Relaxed structures from a DFT study of an O vacancy near the interface of amorphous Al2O3 on bixbyite In2O3(001)

They can include metastable forms and reference structures, such as a clean host or a free molecule. Learned potentials proposed many of the starting structures, and made any amorphous part.

A reaction's end (Al44HIn48O137, charge +1), relaxed in HSE06:
230
Lattice="10.1571 0 0 0 10.1571 0 0 0 26.5713" pbc="T T T"
O 1.899 4.419 0.128
O 6.517 4.054 0.165
O 3.837 9.558 0.253
In 2.685 7.797 0.897
In 0.107 4.94 1.054
In 0.202 9.836 1.12
In 7.863 2.697 1.155
In 7.616 7.748 1.167
In 5.286 0.563 1.271
In 2.727 2.884 1.282
In 5.351 5.468 1.256
O 9.31 1.25 2.116
O 1.213 6.441 2.099
O 6.309 9.099 2.131
O 4.21 4.085 2.259
O 4.011 6.834 2.298
O 1.735 9.163 2.392
O 3.654 1.366 2.524
O 8.756 4.149 2.481
O 6.795 6.352 2.532
O 9.081 8.666 2.478
O 6.488 1.738 2.638
O 1.369 3.69 2.678
In 2.669 5.295 3.336
In 7.827 0.14 3.351
In 0.498 7.756 3.647
In 9.985 2.703 3.699
In 5.525 7.776 3.684
In 4.921 2.703 3.783
In 2.667 0.172 3.992
In 7.803 5.24 4.07
O 1.36 1.726 4.825
O 6.452 3.7 4.832
O 9.117 6.823 4.803
O 4.008 8.745 4.753
O 8.754 1.297 4.872
O 3.663 4.16 4.913
O 1.734 6.388 4.877
O 6.793 9.203 4.854
O 6.329 6.456 5.237
O 1.258 9.134 5.189
O 4.101 1.35 5.264
O 9.214 4.054 5.263
In 0.164 0.516 6.227
In 2.692 2.726 6.236
In 7.785 2.718 6.244
In 0.161 5.607 6.237
In 2.676 7.806 6.226
In 7.765 7.797 6.22
In 5.234 9.989 6.217
In 5.229 4.923 6.254
O 6.346 1.382 7.179
O 1.278 4.072 7.212
O 4.1 6.463 7.2
O 9.191 9.141 7.173
O 3.65 9.23 7.543
O 1.724 1.303 7.581
O 9.128 1.748 7.64
O 6.806 4.147 7.564
O 8.739 6.383 7.558
O 1.342 6.839 7.642
O 6.415 8.774 7.62
O 4.035 3.686 7.674
In 7.763 0.188 8.404
In 2.691 5.266 8.443
In 0.506 2.725 8.771
In 5.582 2.728 8.784
In 4.871 7.816 8.756
In 9.957 7.807 8.767
In 2.685 0.19 9.112
In 7.779 5.269 9.102
O 6.423 6.846 9.838
O 6.804 1.312 9.933
O 4.025 1.756 9.938
O 9.128 3.69 9.879
O 1.337 8.782 9.889
O 8.732 9.233 9.931
O 1.719 4.15 9.99
O 3.645 6.408 9.966
O 6.378 4.09 10.309
O 9.204 6.455 10.332
O 4.091 9.176 10.313
O 1.262 1.387 10.355
In 5.207 0.555 11.317
In 7.799 2.739 11.283
In 0.154 4.906 11.314
In 5.26 5.632 11.285
In 2.689 7.844 11.302
In 7.732 7.812 11.278
In 0.124 10.022 11.3
In 2.687 2.709 11.352
O 4.141 4.067 12.186
O 6.297 9.163 12.22
O 9.189 1.395 12.383
O 1.251 6.45 12.358
O 6.43 1.834 12.618
O 6.811 6.387 12.609
O 9.099 8.793 12.633
O 8.778 4.141 12.654
O 4.035 6.902 12.688
O 1.681 9.215 12.657
O 1.383 3.678 12.775
O 3.626 1.341 12.853
In 7.681 0.156 13.421
In 2.756 5.298 13.408
In 4.941 2.769 13.833
In 0.392 7.769 13.786
In 10.007 2.751 13.926
In 5.522 7.769 13.921
In 7.892 5.325 14.164
In 2.555 0.089 14.271
O 3.942 4.349 14.847
O 8.938 6.99 14.88
O 6.982 8.977 14.862
O 4.166 9.096 14.985
O 1.065 1.424 15.1
O 6.74 3.591 15.068
O 8.681 1.129 15.205
O 5.807 1.296 15.187
O 6.154 6.186 15.267
O 2.128 6.272 15.266
O 9.369 4.163 15.372
O 1.112 8.909 15.432
Al 7.269 2.025 15.791
Al 7.979 8.069 15.923
Al 4.772 0.206 16.056
Al 10.134 0.172 16.093
Al 5.968 4.732 16.203
O 3.342 1.205 16.299
Al 3.093 4.96 16.309
O 1.648 3.891 16.462
Al 1.703 7.326 16.659
Al 1.901 2.098 16.759
Al 0.087 4.774 16.756
O 9.122 9.044 16.903
O 4.631 4.072 17.171
O 0.169 6.5 17.249
O 7.024 7.639 17.35
O 7.426 4.875 17.373
O 0.612 1.071 17.544
O 5.625 9.997 17.526
O 7.336 2.081 17.568
O 3.035 6.229 17.607
O 1.425 8.532 17.999
Al 9.823 8.094 18.319
Al 7.994 3.515 18.408
O 9.773 3.957 18.373
Al 7.425 6.306 18.374
O 2.406 2.766 18.534
Al 5.851 8.445 18.453
Al 4.13 3.183 18.597
Al 6.525 0.865 18.72
O 4.185 8.198 18.953
O 5.913 6.453 19.229
Al 0.721 0.665 19.274
Al 3.82 6.382 19.288
Al 2.568 8.709 19.297
O 4.997 1.798 19.421
O 8.74 6.933 19.421
Al 1.069 3.541 19.462
O 6.813 9.412 19.564
O 9.712 9.478 19.614
O 6.898 3.879 19.724
O 4.182 4.534 19.715
O 2.41 0.223 19.802
O 7.685 1.421 20.088
O 2.207 7.218 20.137
O 0.243 2.131 20.196
O 1.789 4.669 20.627
Al 5.881 5.231 20.596
Al 8.207 9.819 20.649
Al 3.901 0.95 20.794
Al 6.444 2.529 20.943
O 4.37 6.292 21.196
Al 8.482 6.785 21.228
Al 1.555 6.26 21.441
O 3.048 2.364 21.518
Al 3.588 4.158 21.475
Al 9.229 2.233 21.591
O 7.234 5.68 21.695
O 5.489 1.178 21.785
O 5.406 3.898 21.793
O 7.84 8.369 21.795
O 3.715 9.422 21.808
O 9.994 6.134 21.944
O 9.133 0.501 22.033
O 7.735 2.951 22.12
Al 4.007 7.662 22.199
O 0.168 3.311 22.567
O 2.37 7.243 22.774
Al 1.849 2.708 22.868
O 1.478 0.813 23.006
O 2.75 4.369 23.046
Al 6.892 4.239 23.075
Al 2.887 9.983 23.243
Al 9.94 4.921 23.333
Al 10.103 0.017 23.404
Al 6.914 8.31 23.353
Al 5.651 1.155 23.529
O 5.21 7.732 23.508
O 0.16 8.514 23.936
O 6.851 10.019 24.021
O 8.416 4.712 24.118
O 4.017 0.768 24.197
O 6.073 2.714 24.177
O 6.105 5.374 24.204
O 7.952 7.417 24.433
O 0.938 5.732 24.464
Al 1.711 7.468 24.486
H 2.479 9.147 24.553
O 1.694 2.874 24.652
O 9.451 0.997 24.787
Al 4.84 6.402 24.932
Al 2.373 4.584 24.958
Al 7.505 5.828 25.249
Al 7.884 0.346 25.409
O 3.209 7.009 25.415
Al 9.439 7.819 25.416
O 4.13 4.686 25.467
Al 0.416 2.171 25.62
Al 5.312 3.371 25.604
Al 3.248 0.72 25.851
O 0.922 8.058 26.23
O 6.067 6.761 26.297
O 8.622 9.164 26.343
O 4.225 2.123 26.449
O 1.558 1.083 26.537
O 6.917 1.18 26.547
O 8.822 6.362 26.517
O 9.55 3.191 26.556

A reaction's end (Al44HIn48O137, charge +1), relaxed in HSE06:
230
Lattice="10.1571 0 0 0 10.1571 0 0 0 26.5713" pbc="T T T"
O 1.558 1.2 0.079
O 6.556 4.204 0.109
In 2.546 7.703 1.035
In 0.045 4.917 1.085
In 5.291 0.669 1.192
In 7.808 2.761 1.184
In 7.624 7.835 1.204
In 0.183 9.987 1.214
In 2.726 2.865 1.324
In 5.38 5.538 1.328
O 9.267 1.355 2.149
O 1.173 6.406 2.095
O 6.229 9.165 2.071
O 4.192 4.105 2.223
O 3.991 6.85 2.336
O 1.737 9.173 2.365
O 3.678 1.338 2.459
O 8.719 4.193 2.502
O 9.067 8.752 2.506
O 6.466 1.807 2.614
O 1.34 3.74 2.612
O 6.812 6.431 2.556
In 7.781 0.211 3.386
In 2.662 5.299 3.399
In 9.973 2.753 3.736
In 0.452 7.785 3.692
In 5.506 7.833 3.714
In 4.923 2.732 3.8
In 2.675 0.192 4.007
In 7.784 5.28 4.109
O 1.364 1.764 4.81
O 9.093 6.854 4.832
O 3.981 8.775 4.783
O 8.74 1.332 4.901
O 6.444 3.73 4.854
O 3.657 4.172 4.92
O 1.701 6.416 4.888
O 6.766 9.242 4.856
O 1.24 9.165 5.187
O 4.095 1.38 5.251
O 9.208 4.085 5.284
O 6.31 6.491 5.257
In 0.152 0.538 6.235
In 2.66 7.833 6.249
In 7.748 7.826 6.243
In 5.216 10.022 6.241
In 2.685 2.742 6.257
In 7.775 2.746 6.272
In 5.223 4.954 6.276
In 0.148 5.626 6.271
O 6.329 1.408 7.204
O 1.272 4.089 7.242
O 4.086 6.484 7.225
O 9.187 9.16 7.195
O 1.716 1.316 7.594
O 6.795 4.17 7.59
O 8.732 6.405 7.585
O 6.407 8.8 7.642
O 3.642 9.253 7.57
O 9.119 1.767 7.665
O 4.025 3.705 7.692
O 1.34 6.857 7.671
In 7.76 0.206 8.411
In 2.685 5.281 8.46
In 0.503 2.738 8.783
In 5.572 2.744 8.793
In 4.868 7.829 8.765
In 9.953 7.827 8.777
In 2.679 0.205 9.126
In 7.78 5.281 9.115
O 9.133 3.709 9.895
O 6.418 6.853 9.854
O 1.332 8.792 9.922
O 6.804 1.319 9.951
O 4.024 1.772 9.969
O 1.727 4.163 10.034
O 3.645 6.407 10
O 8.725 9.25 9.955
O 6.375 4.092 10.34
O 4.086 9.181 10.339
O 1.262 1.404 10.383
O 9.21 6.474 10.362
In 5.222 0.551 11.303
In 7.809 2.74 11.275
In 0.168 4.928 11.319
In 5.258 5.634 11.287
In 2.686 7.844 11.311
In 7.73 7.818 11.271
In 0.119 10.031 11.298
In 2.689 2.719 11.37
O 6.293 9.156 12.239
O 4.151 4.074 12.256
O 9.198 1.396 12.401
O 1.26 6.448 12.41
O 6.453 1.819 12.624
O 6.814 6.384 12.619
O 8.808 4.137 12.652
O 4.03 6.904 12.714
O 9.083 8.803 12.653
O 1.666 9.213 12.687
O 1.434 3.687 12.848
O 3.634 1.345 12.881
In 7.683 0.151 13.425
In 2.785 5.314 13.454
In 4.967 2.762 13.805
In 0.37 7.785 13.775
In 10.027 2.734 13.903
In 5.54 7.778 13.893
In 7.917 5.32 14.142
In 2.574 0.075 14.263
O 4.124 4.481 14.939
O 8.957 6.97 14.902
O 6.967 8.991 14.892
O 6.743 3.597 15.025
O 4.168 9.068 14.989
O 1.053 1.372 15.104
O 8.68 1.108 15.221
O 5.814 1.308 15.192
O 2.148 6.222 15.346
O 6.253 6.263 15.302
O 9.363 4.125 15.356
O 1.115 8.85 15.488
Al 7.281 2.04 15.766
Al 7.917 7.998 15.918
Al 4.793 0.187 16.025
Al 10.101 0.136 16.089
Al 5.838 4.737 16.058
O 3.357 1.183 16.256
O 1.659 3.845 16.444
Al 3.09 4.941 16.366
Al 1.9 2.031 16.713
Al 0.092 4.749 16.708
Al 1.655 7.337 16.656
O 9.091 8.993 16.902
O 4.638 4.068 17.22
O 7.376 4.857 17.342
O 0.157 6.458 17.28
O 6.995 7.636 17.411
O 0.609 1.017 17.544
O 7.329 2.057 17.548
O 5.593 9.993 17.535
O 3.017 6.159 17.712
O 1.42 8.45 18.083
Al 7.962 3.508 18.343
O 9.743 3.875 18.284
Al 9.788 8.082 18.315
Al 7.403 6.259 18.358
O 2.425 2.669 18.469
Al 5.826 8.483 18.453
Al 4.13 3.113 18.58
Al 6.55 0.856 18.702
O 4.181 8.09 18.99
Al 4.024 6.256 19.213
Al 0.734 0.582 19.265
Al 1.021 3.391 19.289
O 5.913 6.356 19.28
O 5.033 1.759 19.383
O 8.73 6.871 19.447
Al 2.58 8.668 19.376
O 6.796 9.406 19.579
O 9.678 9.444 19.616
O 6.955 3.855 19.741
O 4.209 4.44 19.741
O 2.433 0.207 19.765
O 7.713 1.399 20.08
O 0.265 2.062 20.195
O 1.647 4.606 20.361
O 2.027 7.468 20.503
Al 5.932 5.137 20.616
Al 4.01 0.923 20.714
Al 8.205 9.828 20.664
Al 1.15 6.116 20.896
Al 6.54 2.504 20.969
O 4.242 6.209 21.218
Al 8.388 6.798 21.243
O 3.118 2.329 21.423
Al 3.679 4.123 21.489
Al 9.304 2.212 21.622
O 3.945 9.409 21.562
O 5.571 1.194 21.784
O 5.464 3.864 21.819
O 7.18 5.69 21.756
O 7.834 8.383 21.806
O 9.904 6.076 21.903
O 9.141 0.494 22.061
O 7.832 2.99 22.116
Al 4.077 7.678 22.158
O 0.272 3.251 22.645
Al 1.941 2.535 22.778
O 1.541 0.658 22.87
O 2.774 4.225 22.994
Al 2.935 9.789 22.968
Al 6.946 4.23 23.105
O 2.655 8.069 23.207
Al 9.992 4.911 23.32
Al 10.137 0.028 23.436
Al 6.97 8.331 23.397
Al 5.652 1.12 23.532
O 5.307 7.665 23.465
O 0.189 8.541 23.996
O 3.97 0.589 24.051
O 6.058 2.705 24.144
O 8.468 4.747 24.114
O 6.896 10.035 24.051
O 6.098 5.261 24.317
O 1.139 5.716 24.308
O 7.974 7.386 24.448
O 2.029 2.49 24.59
Al 1.749 7.463 24.636
O 9.562 1.089 24.789
Al 2.419 4.421 24.82
Al 4.875 6.486 24.972
Al 7.977 0.446 25.413
O 4.028 4.837 25.423
Al 7.522 5.791 25.35
Al 5.356 3.599 25.488
Al 9.427 7.851 25.451
Al 3.118 1.172 25.579
O 3.345 7.291 25.556
Al 0.519 2.375 25.733
H 4.051 9.103 25.933
O 0.939 7.927 26.203
O 4.263 2.309 26.325
O 6.083 6.825 26.302
O 8.68 9.235 26.343
O 1.622 4.023 26.409
O 6.937 1.238 26.515
O 9.393 3.255 26.492
O 8.832 6.391 26.545
O 3.746 9.817 26.515
